Relaxed structures from a DFT study of CHCOH adsorbed on Cu(111)

They can include metastable forms and reference structures, such as a clean host or a free molecule. Learned potentials proposed many of the starting structures, and made any amorphous part.

A slab (C2Cu64H2O), relaxed in rev-vdW-DF2 with the first 32 atoms held:
69
Lattice="10.2041 0 0 -5.102 8.837 0 0 0 22.5" pbc="T T F"
Cu 1.276 0.736 6
Cu 3.826 0.736 6
Cu 6.378 0.736 6
Cu 8.929 0.736 6
Cu 0 2.946 6
Cu 2.551 2.946 6
Cu 5.102 2.946 6
Cu 7.653 2.946 6
Cu -1.276 5.155 6
Cu 1.275 5.155 6
Cu 3.826 5.155 6
Cu 6.378 5.155 6
Cu -2.551 7.364 6
Cu 0 7.364 6
Cu 2.551 7.364 6
Cu 5.102 7.364 6
Cu 0 0 8.083
Cu 2.551 0 8.083
Cu 5.102 0 8.083
Cu 7.653 0 8.083
Cu -1.276 2.209 8.083
Cu 1.275 2.209 8.083
Cu 3.826 2.209 8.083
Cu 6.378 2.209 8.083
Cu -2.551 4.418 8.083
Cu 0 4.418 8.083
Cu 2.551 4.418 8.083
Cu 5.102 4.418 8.083
Cu -3.827 6.628 8.083
Cu -1.276 6.628 8.083
Cu 1.276 6.628 8.083
Cu 3.826 6.628 8.083
Cu -0.031 1.491 10.141
Cu 5.088 1.481 10.129
Cu 7.631 1.486 10.134
Cu -2.6 5.919 10.149
Cu 2.52 5.909 10.141
Cu 1.253 8.113 10.134
Cu 2.526 1.493 10.151
Cu -1.313 3.722 10.161
Cu 1.241 3.702 10.15
Cu 3.797 3.694 10.151
Cu 6.343 3.706 10.167
Cu -0.053 5.904 10.161
Cu 5.082 5.897 10.159
Cu -3.841 8.115 10.159
Cu -1.313 8.118 10.167
Cu 3.834 8.096 10.177
Cu 6.355 0.75 12.207
Cu 8.901 0.748 12.207
Cu 1.23 0.813 12.194
Cu 3.81 0.808 12.197
Cu 5.032 2.924 12.197
Cu 7.614 2.921 12.193
Cu -0.057 2.988 12.21
Cu 2.49 2.981 12.226
Cu 1.211 5.183 12.21
Cu 3.737 5.156 12.194
Cu 0.001 7.411 12.193
Cu 2.528 7.382 12.206
Cu 6.249 5.047 12.289
Cu -1.385 5.218 12.263
Cu 5.12 7.354 12.284
Cu -2.521 7.53 12.289
C -2.574 5.904 13.749
C -3.777 6.599 13.66
H 5.94 6.881 14.606
H -1.25 5.141 14.912
O -2.091 5.626 14.997
